Relaxed structures: Pna21 MgGeN2(100) on P-3m1 ZrSe2(0001)

3 cells of MgGeN2(100) on 8 of ZrSe2(0001), with [010] along [1-100]; the film is strained by −0.3% and −1.9% in the plane and +0.7% along its normal. The learned potential PET-MAD placed the film on the substrate, for up to three pairs of terminations. DFT then relaxed up to 6 Å on each side of the interface, with the rest of the substrate held and the rest of the film rigid, and the same atoms of each slab alone.

The interface (42 Ge, 42 Mg, 84 N, 64 Se and 32 Zr atoms), relaxed in r2SCAN+rVV10:
264
Lattice="0 6.5747 0 -15.1836 0 0 0 0 56" pbc="T T F"
Se -13.284 1.095 7.116
Se -9.488 1.095 7.116
Se -5.692 1.095 7.116
Se -1.897 1.095 7.116
Se -11.386 4.383 7.116
Se -7.59 4.383 7.116
Se -3.795 4.383 7.116
Se 0.001 4.383 7.116
Zr -13.291 3.279 8.678
Zr -9.495 3.279 8.678
Zr -5.699 3.279 8.678
Zr -1.903 3.279 8.678
Zr -11.393 6.566 8.678
Zr -7.597 6.566 8.678
Zr -3.801 6.566 8.678
Zr -0.005 6.566 8.678
Se -11.389 2.193 10.236
Se -7.593 2.193 10.236
Se -3.797 2.193 10.236
Se -0.002 2.193 10.236
Se -13.287 5.48 10.236
Se -9.491 5.48 10.236
Se -5.695 5.48 10.236
Se -1.899 5.48 10.236
Se -13.286 1.096 13.254
Se -9.49 1.096 13.254
Se -5.694 1.096 13.254
Se -1.898 1.096 13.254
Se -11.388 4.383 13.254
Se -7.592 4.383 13.254
Se -3.796 4.383 13.254
Se 0 4.383 13.254
Zr -11.388 0 14.822
Zr -7.592 0 14.822
Zr -3.796 0 14.822
Zr 0 0 14.822
Zr -13.286 3.287 14.822
Zr -9.49 3.287 14.822
Zr -5.694 3.287 14.822
Zr -1.898 3.287 14.822
Se -11.388 2.192 16.39
Se -7.592 2.192 16.39
Se -3.796 2.192 16.39
Se 0 2.192 16.39
Se -13.286 5.479 16.39
Se -9.49 5.479 16.39
Se -5.694 5.479 16.39
Se -1.898 5.479 16.39
Se -13.286 1.096 19.447
Se -9.49 1.096 19.447
Se -5.694 1.096 19.447
Se -1.898 1.096 19.447
Se -11.388 4.383 19.447
Se -7.592 4.383 19.447
Se -3.796 4.383 19.447
Se 0 4.383 19.447
Zr -11.388 0 21.014
Zr -7.592 0 21.014
Zr -3.796 0 21.014
Zr 0 0 21.014
Zr -13.286 3.287 21.014
Zr -9.49 3.287 21.014
Zr -5.694 3.287 21.014
Zr -1.898 3.287 21.014
Se -11.388 2.192 22.582
Se -7.592 2.192 22.582
Se -3.796 2.192 22.582
Se 0 2.192 22.582
Se -13.286 5.479 22.582
Se -9.49 5.479 22.582
Se -5.694 5.479 22.582
Se -1.898 5.479 22.582
Se -9.552 1.132 25.545
Se -5.664 1.15 25.502
Se -7.602 4.372 25.508
Se -3.636 4.399 25.621
Se -1.813 1.107 25.738
Se -11.549 4.412 25.677
Se -13.333 1.105 25.787
Se -15.16 4.507 25.838
Zr -7.6 0.016 26.992
Zr -3.837 0.045 27.093
Zr -9.552 3.35 27.078
Zr -5.625 3.351 27.056
Zr -11.357 0.026 27.197
Zr -1.803 3.249 27.339
Zr -0.001 0.113 27.419
Zr -13.371 3.24 27.399
Se -7.586 2.217 28.592
Se -5.741 5.517 28.592
Se -11.275 2.215 28.746
Se -3.887 2.196 28.729
Se -9.402 5.501 28.676
Se -2.063 5.525 28.896
Se -13.181 5.516 28.99
Se -0.038 2.196 29.099
N -0.346 1.849 31.134
Mg -7.249 1.706 31.216
Mg -2.475 1.7 31.172
Mg -12.227 1.667 31.291
N -10.241 1.76 31.314
N -5.205 1.776 31.303
N -0.352 4.898 31.528
Ge -12.307 4.964 31.52
Ge -2.121 4.994 31.534
N -10.544 4.862 31.556
N -5.424 4.882 31.579
Ge -7.164 4.961 31.716
N -13.068 3.393 32.032
Mg -14.936 0.127 32.143
Ge -14.921 3.313 32.131
N -7.976 3.438 32.111
N -2.915 3.478 32.071
Mg -9.826 0.056 32.205
Mg -4.784 0.091 32.238
Ge -9.844 3.271 32.158
Ge -4.775 3.27 32.169
N -12.882 6.533 32.3
N -7.772 6.546 32.325
N -2.717 6.541 32.303
N -10.297 3.249 34.008
N -0.181 3.214 33.956
N -5.218 3.253 34.02
Ge -12.325 0.062 34.122
Ge -2.19 0.078 34.12
Mg -7.302 3.34 34.108
Mg -12.375 3.354 34.051
Mg -2.261 3.356 34.053
Ge -7.249 0.08 34.158
N -10.489 0.176 34.199
N -5.417 0.182 34.226
N -0.352 0.195 34.154
N -13.016 1.592 34.859
N -7.966 1.591 34.877
N -2.888 1.595 34.861
Ge -14.861 1.716 34.933
Ge -9.817 1.724 34.933
Ge -4.735 1.729 34.944
Mg -14.925 4.983 34.974
Mg -9.852 4.985 35.002
Mg -4.771 4.99 35.009
N -12.847 5.116 35.074
N -7.773 5.123 35.081
N -2.69 5.125 35.073
N -10.291 1.826 36.736
N -5.23 1.826 36.736
N -0.168 1.826 36.736
Mg -12.377 1.697 36.815
Mg -7.315 1.697 36.815
Mg -2.254 1.697 36.815
Ge -12.33 5.006 36.883
Ge -7.269 5.006 36.883
Ge -2.208 5.006 36.883
N -10.492 4.879 36.96
N -5.431 4.879 36.96
N -0.369 4.879 36.96
N -13.02 3.47 37.625
N -7.959 3.47 37.625
N -2.898 3.47 37.625
Ge -14.86 3.344 37.703
Ge -9.798 3.344 37.703
Ge -4.737 3.344 37.703
Mg -14.909 0.079 37.771
Mg -9.847 0.079 37.771
Mg -4.786 0.079 37.771
N -12.823 6.524 37.85
N -7.762 6.524 37.85
N -2.701 6.524 37.85
N -10.291 3.237 39.501
N -5.23 3.237 39.501
N -0.169 3.237 39.501
Ge -12.329 0.057 39.649
Ge -7.268 0.057 39.649
Ge -2.207 0.057 39.649
Mg -12.377 3.365 39.58
Mg -7.316 3.365 39.58
Mg -2.255 3.365 39.58
N -10.491 0.184 39.725
N -5.43 0.184 39.725
N -0.369 0.184 39.725
N -13.021 1.592 40.391
N -7.96 1.592 40.391
N -2.899 1.592 40.391
Ge -14.86 1.718 40.468
Ge -9.799 1.718 40.468
Ge -4.737 1.718 40.468
Mg -14.908 4.985 40.536
Mg -9.847 4.985 40.536
Mg -4.785 4.985 40.536
N -12.822 5.112 40.614
N -7.76 5.112 40.614
N -2.699 5.112 40.614
Mg -12.377 1.697 42.346
Mg -7.315 1.697 42.346
Mg -2.254 1.697 42.346
N -10.291 1.826 42.267
N -5.23 1.826 42.267
N -0.168 1.826 42.267
Ge -12.33 5.006 42.414
Ge -7.269 5.006 42.414
Ge -2.208 5.006 42.414
N -10.492 4.879 42.49
N -5.431 4.879 42.49
N -0.369 4.879 42.49
Ge -14.86 3.344 43.233
Ge -9.798 3.344 43.233
Ge -4.737 3.344 43.233
N -13.02 3.47 43.156
N -7.959 3.47 43.156
N -2.898 3.47 43.156
Mg -14.909 0.079 43.302
Mg -9.847 0.079 43.302
Mg -4.786 0.079 43.302
N -12.823 6.524 43.381
N -7.762 6.524 43.381
N -2.701 6.524 43.381
N -10.299 3.229 45.037
N -5.238 3.229 45.037
N -0.177 3.229 45.037
Mg -12.377 3.367 45.123
Mg -7.316 3.367 45.123
Mg -2.255 3.367 45.123
Ge -12.345 0.044 45.185
Ge -7.284 0.044 45.185
Ge -2.223 0.044 45.185
N -10.498 0.189 45.239
N -5.437 0.189 45.239
N -0.376 0.189 45.239
N -13.011 1.591 45.925
N -7.95 1.591 45.925
N -2.889 1.591 45.925
Ge -14.843 1.698 45.958
Ge -9.782 1.698 45.958
Ge -4.72 1.698 45.958
Mg -14.911 5.017 46.014
Mg -9.85 5.017 46.014
Mg -4.788 5.017 46.014
N -12.82 5.104 46.142
N -7.759 5.104 46.142
N -2.698 5.104 46.142
N -10.31 1.823 47.797
N -5.249 1.823 47.797
N -0.188 1.823 47.797
Mg -12.37 1.663 47.947
Mg -7.309 1.663 47.947
Mg -2.247 1.663 47.947
N -10.508 4.928 48.034
N -5.447 4.928 48.034
N -0.386 4.928 48.034
Ge -12.379 5.114 48.017
Ge -7.318 5.114 48.017
Ge -2.257 5.114 48.017
Ge -14.735 3.404 48.38
Ge -9.674 3.404 48.38
Ge -4.612 3.404 48.38
N -13.008 3.474 48.633
N -7.947 3.474 48.633
N -2.886 3.474 48.633
Mg -14.823 0.086 48.841
Mg -9.762 0.086 48.841
Mg -4.701 0.086 48.841
N -12.827 6.571 48.919
N -7.766 6.571 48.919
N -2.705 6.571 48.919

The strained slab of Pna21 MgGeN2(100) alone (42 Ge, 42 Mg and 84 N atoms), relaxed in r2SCAN+rVV10:
168
Lattice="0 6.5747 0 -15.1836 0 0 0 0 32" pbc="T T F"
N -10.298 1.799 7.133
N -5.236 1.798 7.133
N -0.175 1.799 7.133
Mg -12.296 1.711 7.213
Mg -7.234 1.711 7.213
Mg -2.173 1.711 7.213
N -10.478 4.903 7.442
N -5.417 4.903 7.442
N -0.356 4.903 7.442
Ge -12.21 4.972 7.656
Ge -7.149 4.972 7.656
Ge -2.088 4.972 7.656
Ge -14.91 3.256 8.036
Ge -9.849 3.256 8.035
Ge -4.787 3.256 8.036
N -13.037 3.443 8.024
N -7.975 3.443 8.023
N -2.914 3.443 8.024
Mg -14.902 0.136 8.107
Mg -9.841 0.136 8.107
Mg -4.779 0.136 8.107
N -12.847 6.552 8.262
N -7.786 6.552 8.262
N -2.724 6.552 8.262
N -10.286 3.27 9.917
N -5.225 3.27 9.917
N -0.164 3.27 9.917
Mg -12.37 3.36 10.036
Mg -7.309 3.36 10.035
Mg -2.248 3.36 10.036
Ge -12.308 0.099 10.094
Ge -7.247 0.099 10.094
Ge -2.186 0.099 10.094
N -10.475 0.206 10.133
N -5.414 0.206 10.133
N -0.353 0.206 10.133
N -13.02 1.612 10.815
N -7.959 1.612 10.815
N -2.898 1.612 10.815
Ge -14.87 1.756 10.869
Ge -9.809 1.755 10.869
Ge -4.748 1.756 10.869
Mg -14.907 5.006 10.929
Mg -9.845 5.006 10.929
Mg -4.784 5.005 10.929
N -12.828 5.143 11.02
N -7.766 5.143 11.02
N -2.705 5.143 11.02
N -10.288 1.849 12.677
N -5.227 1.849 12.677
N -0.166 1.849 12.677
Mg -12.374 1.72 12.756
Mg -7.313 1.72 12.756
Mg -2.251 1.72 12.756
Ge -12.327 5.029 12.824
Ge -7.266 5.029 12.824
Ge -2.205 5.029 12.824
N -10.489 4.902 12.901
N -5.428 4.902 12.901
N -0.367 4.902 12.901
Ge -14.857 3.368 13.644
Ge -9.796 3.368 13.644
Ge -4.734 3.368 13.644
N -13.018 3.493 13.566
N -7.956 3.493 13.566
N -2.895 3.493 13.566
Mg -14.906 0.102 13.712
Mg -9.845 0.102 13.712
Mg -4.783 0.102 13.712
N -12.82 6.548 13.791
N -7.759 6.548 13.791
N -2.698 6.548 13.791
N -10.288 3.26 15.442
N -5.227 3.26 15.442
N -0.166 3.26 15.442
Mg -12.374 3.388 15.522
Mg -7.313 3.388 15.522
Mg -2.252 3.388 15.522
Ge -12.327 0.081 15.59
Ge -7.265 0.081 15.59
Ge -2.204 0.081 15.59
N -10.488 0.207 15.666
N -5.427 0.207 15.666
N -0.366 0.207 15.666
N -13.019 1.615 16.333
N -7.957 1.615 16.333
N -2.896 1.615 16.333
Ge -14.857 1.741 16.41
Ge -9.796 1.741 16.41
Ge -4.735 1.741 16.41
Mg -14.905 5.008 16.477
Mg -9.844 5.008 16.477
Mg -4.783 5.008 16.477
N -12.819 5.135 16.556
N -7.758 5.135 16.556
N -2.696 5.135 16.556
N -10.288 1.849 18.208
N -5.227 1.849 18.208
N -0.166 1.849 18.208
Mg -12.374 1.72 18.287
Mg -7.313 1.72 18.287
Mg -2.251 1.72 18.287
N -10.489 4.902 18.432
N -5.428 4.902 18.432
N -0.367 4.902 18.432
Ge -12.327 5.029 18.355
Ge -7.266 5.029 18.355
Ge -2.205 5.029 18.355
N -13.018 3.493 19.097
N -7.956 3.493 19.097
N -2.895 3.493 19.097
Mg -14.906 0.102 19.243
Mg -9.845 0.102 19.243
Mg -4.783 0.102 19.243
Ge -14.857 3.368 19.175
Ge -9.796 3.368 19.175
Ge -4.734 3.368 19.175
N -12.82 6.548 19.322
N -7.759 6.548 19.322
N -2.698 6.548 19.322
N -10.296 3.253 20.979
N -5.235 3.253 20.979
N -0.174 3.253 20.979
Ge -12.343 0.067 21.126
Ge -7.281 0.067 21.126
Ge -2.22 0.067 21.126
Mg -12.374 3.39 21.064
Mg -7.313 3.39 21.064
Mg -2.252 3.39 21.064
N -10.496 0.212 21.181
N -5.434 0.212 21.181
N -0.373 0.212 21.181
N -13.008 1.614 21.866
N -7.947 1.614 21.866
N -2.886 1.614 21.866
Ge -14.84 1.721 21.899
Ge -9.779 1.721 21.899
Ge -4.718 1.721 21.899
Mg -14.908 5.04 21.956
Mg -9.847 5.04 21.956
Mg -4.785 5.04 21.956
N -12.817 5.127 22.083
N -7.756 5.127 22.083
N -2.695 5.127 22.083
N -10.308 1.846 23.738
N -5.246 1.846 23.738
N -0.185 1.846 23.738
Mg -12.367 1.687 23.888
Mg -7.306 1.687 23.888
Mg -2.245 1.687 23.888
N -10.505 4.951 23.975
N -5.444 4.951 23.975
N -0.383 4.951 23.975
Ge -12.377 5.137 23.958
Ge -7.315 5.137 23.958
Ge -2.254 5.137 23.958
Ge -14.732 3.427 24.321
Ge -9.671 3.427 24.321
Ge -4.61 3.427 24.321
N -13.006 3.497 24.575
N -7.945 3.497 24.575
N -2.883 3.497 24.575
Mg -14.82 0.109 24.782
Mg -9.759 0.109 24.782
Mg -4.698 0.109 24.782
N -12.824 0.019 24.86
N -7.763 0.019 24.86
N -2.702 0.019 24.86
